Relaxed crystal structures

In6Si2O7 (P-3), relaxed in r2SCAN:
{"group": "P-3", "cell": {"a": 9.488, "c": 7.459}, "sites": [["In", "6g", 0.3878, 0.3334, 0.3571], ["In", "6g", 0.2589, 0.2776, 0.8587], ["Si", "2d", "1/3", "2/3", 0.3424], ["Si", "2d", "1/3", "2/3", 0.9086], ["O", "2d", "1/3", "2/3", 0.1257], ["O", "6g", 0.4374, 0.5832, 0.4119], ["O", "6g", 0.4014, 0.5496, 0.8364]]}

Tl4SiO4 (I41/a), relaxed in r2SCAN:
{"group": "I4_1/a", "origin": 1, "cell": {"a": 9.723, "c": 8.727}, "sites": [["Tl", "16f", 0.0295, 0.311, 0.9165], ["Si", "4a", 0, 0, 0], ["O", "16f", 0.0907, 0.1084, 0.1031]]}

Tl4SiO4 (P213), relaxed in r2SCAN:
{"group": "P2_13", "cell": {"a": 9.135}, "sites": [["Tl", "4a", 0.6879, 0.6879, 0.6879], ["Tl", "12b", 0.1158, 0.1965, 0.4702], ["Si", "4a", 0.1279, 0.1279, 0.1279], ["O", "4a", 0.2343, 0.2343, 0.2343], ["O", "12b", 0.0347, 0.0252, 0.2412]]}

Tl4SiO4 (P42/n), relaxed in r2SCAN:
{"group": "P4_2/n", "origin": 1, "cell": {"a": 7.672, "c": 6.255}, "sites": [["Tl", "8g", 0.2009, 0.3729, 0.0025], ["Si", "2a", 0, 0, 0], ["O", "8g", 0.1599, 0.0834, 0.142]]}
